Relaxed surfaces of ZnMg2 (P-3)

Miller indices refer to the conventional cell with roughly a = 5.3 Å, c = 16.6 Å. A slab's termination, or an adsorbate's site, needn't be the most stable one. Unless it was free, the lattice is the bulk crystal's, which may come from another functional.

A (0001) slab with Cl added as an adsorbate (ClMg14Zn7), relaxed in r2SCAN with the first 15 atoms held:
22
Lattice="5.3283 0 0 -2.6641 4.6144 0 0 0 28.3086" pbc="T T F"
Mg 3.551 0.003 5.825
Mg 0.891 1.538 5.825
Mg 3.551 3.074 5.825
Mg -0.878 1.558 8.504
Mg 1.754 3.075 8.504
Mg -0.876 4.595 8.504
Mg 0 0 11.038
Mg 2.664 1.538 11.034
Mg 0 3.076 11.798
Zn 1.358 0.762 13.412
Zn 3.989 0.795 13.412
Zn 2.645 3.058 13.412
Mg 0 3.076 14.951
Zn 0 0 15.466
Mg 2.664 1.538 15.981
Zn 0.007 1.558 17.55
Zn 1.315 3.832 17.548
Zn -1.323 3.833 17.572
Mg 2.655 1.539 18.98
Mg 5.318 0.006 20.019
Mg 0.008 3.071 20.006
Cl -1.352 3.796 21.841

A (0001) slab with Cl added as an adsorbate (ClMg14Zn7), relaxed in r2SCAN with the first 15 atoms held:
22
Lattice="5.3283 0 0 -2.6641 4.6144 0 0 0 28.3086" pbc="T T F"
Mg 0 0 5.792
Mg 0 3.076 5.778
Mg 2.664 1.538 6.676
Zn 0.003 1.555 8.251
Zn -1.319 3.834 8.251
Zn 1.316 3.84 8.251
Mg 2.664 1.538 9.828
Zn 0 0 10.342
Mg 0 3.076 10.857
Zn 1.358 0.762 12.397
Zn 3.989 0.795 12.397
Zn 2.645 3.058 12.397
Mg 0 3.076 14.011
Mg 0 0 14.771
Mg 2.664 1.538 14.775
Mg -0.875 1.552 17.28
Mg 1.758 3.081 17.28
Mg -0.883 4.596 17.28
Mg 3.564 0.019 19.903
Mg 0.899 1.518 19.903
Mg 3.53 3.077 19.903
Cl 0 3.076 21.699

A (0001) slab with Cl added as an adsorbate (ClMg14Zn7), relaxed in r2SCAN with the first 15 atoms held:
22
Lattice="5.3283 0 0 -2.6641 4.6144 0 0 0 28.3086" pbc="T T F"
Mg 0 0 5.792
Mg 0 3.076 5.778
Mg 2.664 1.538 6.676
Zn 0.003 1.555 8.251
Zn -1.319 3.834 8.251
Zn 1.316 3.84 8.251
Mg 2.664 1.538 9.828
Zn 0 0 10.342
Mg 0 3.076 10.857
Zn 1.358 0.762 12.397
Zn 3.989 0.795 12.397
Zn 2.645 3.058 12.397
Mg 0 3.076 14.011
Mg 0 0 14.771
Mg 2.664 1.538 14.775
Mg -0.88 1.566 17.293
Mg 1.75 3.097 17.301
Mg -0.878 4.608 17.307
Mg 3.543 0.01 19.914
Mg 0.903 1.562 19.917
Mg -1.79 3.12 19.92
Cl -0.888 1.573 21.721

A (0001) slab with Cl added as an adsorbate (ClMg14Zn7), relaxed in r2SCAN with the first 15 atoms held:
22
Lattice="5.3283 0 0 -2.6641 4.6144 0 0 0 28.3086" pbc="T T F"
Mg 3.551 0.003 5.825
Mg 0.891 1.538 5.825
Mg 3.551 3.074 5.825
Mg -0.878 1.558 8.504
Mg 1.754 3.075 8.504
Mg -0.876 4.595 8.504
Mg 0 0 11.038
Mg 2.664 1.538 11.034
Mg 0 3.076 11.798
Zn 1.358 0.762 13.412
Zn 3.989 0.795 13.412
Zn 2.645 3.058 13.412
Mg 0 3.076 14.951
Zn 0 0 15.466
Mg 2.664 1.538 15.981
Zn 0.004 1.559 17.561
Zn -1.316 3.832 17.561
Zn 1.312 3.838 17.561
Mg 2.664 1.538 19.025
Mg 0 0 19.983
Mg 0 3.076 20.089
Cl 0 0 22.225

A (0001) slab with OH added as an adsorbate (HMg14OZn7), relaxed in r2SCAN with the first 15 atoms held:
23
Lattice="5.3283 0 0 -2.6641 4.6144 0 0 0 28.3086" pbc="T T F"
Mg 3.551 0.003 5.825
Mg 0.891 1.538 5.825
Mg 3.551 3.074 5.825
Mg -0.878 1.558 8.504
Mg 1.754 3.075 8.504
Mg -0.876 4.595 8.504
Mg 0 0 11.038
Mg 2.664 1.538 11.034
Mg 0 3.076 11.798
Zn 1.358 0.762 13.412
Zn 3.989 0.795 13.412
Zn 2.645 3.058 13.412
Mg 0 3.076 14.951
Zn 0 0 15.466
Mg 2.664 1.538 15.981
Zn -1.313 3.808 17.484
Zn -0.013 1.537 17.561
Zn 1.327 3.809 17.571
Mg 2.65 1.498 19.174
Mg -0.026 3.028 19.991
Mg 2.66 4.546 20
O 3.412 2.789 20.662
H 3.23 2.456 21.548

A (0001) slab with OH added as an adsorbate (HMg14OZn7), relaxed in r2SCAN with the first 15 atoms held:
23
Lattice="5.3283 0 0 -2.6641 4.6144 0 0 0 28.3086" pbc="T T F"
Mg 0 0 5.792
Mg 0 3.076 5.778
Mg 2.664 1.538 6.676
Zn 0.003 1.555 8.251
Zn -1.319 3.834 8.251
Zn 1.316 3.84 8.251
Mg 2.664 1.538 9.828
Zn 0 0 10.342
Mg 0 3.076 10.857
Zn 1.358 0.762 12.397
Zn 3.989 0.795 12.397
Zn 2.645 3.058 12.397
Mg 0 3.076 14.011
Mg 0 0 14.771
Mg 2.664 1.538 14.775
Mg -0.808 1.679 17.208
Mg 1.844 0.104 17.354
Mg 1.829 3.195 17.353
Mg 3.633 0.146 19.944
Mg 0.974 1.677 19.947
Mg -1.704 3.223 19.944
O -0.804 1.691 20.938
H -0.803 1.698 21.902

A (0001) slab with OH added as an adsorbate (HMg14OZn7), relaxed in r2SCAN with the first 15 atoms held:
23
Lattice="5.3283 0 0 -2.6641 4.6144 0 0 0 28.3086" pbc="T T F"
Mg 0 0 5.792
Mg 0 3.076 5.778
Mg 2.664 1.538 6.676
Zn 0.003 1.555 8.251
Zn -1.319 3.834 8.251
Zn 1.316 3.84 8.251
Mg 2.664 1.538 9.828
Zn 0 0 10.342
Mg 0 3.076 10.857
Zn 1.358 0.762 12.397
Zn 3.989 0.795 12.397
Zn 2.645 3.058 12.397
Mg 0 3.076 14.011
Mg 0 0 14.771
Mg 2.664 1.538 14.775
Mg -0.881 1.541 17.287
Mg 1.766 3.079 17.286
Mg -0.889 4.602 17.286
Mg 0.885 1.537 19.931
Mg 3.552 3.075 19.931
Mg 0.886 4.61 19.931
O -0.002 3.074 20.944
H -0.001 3.075 21.907
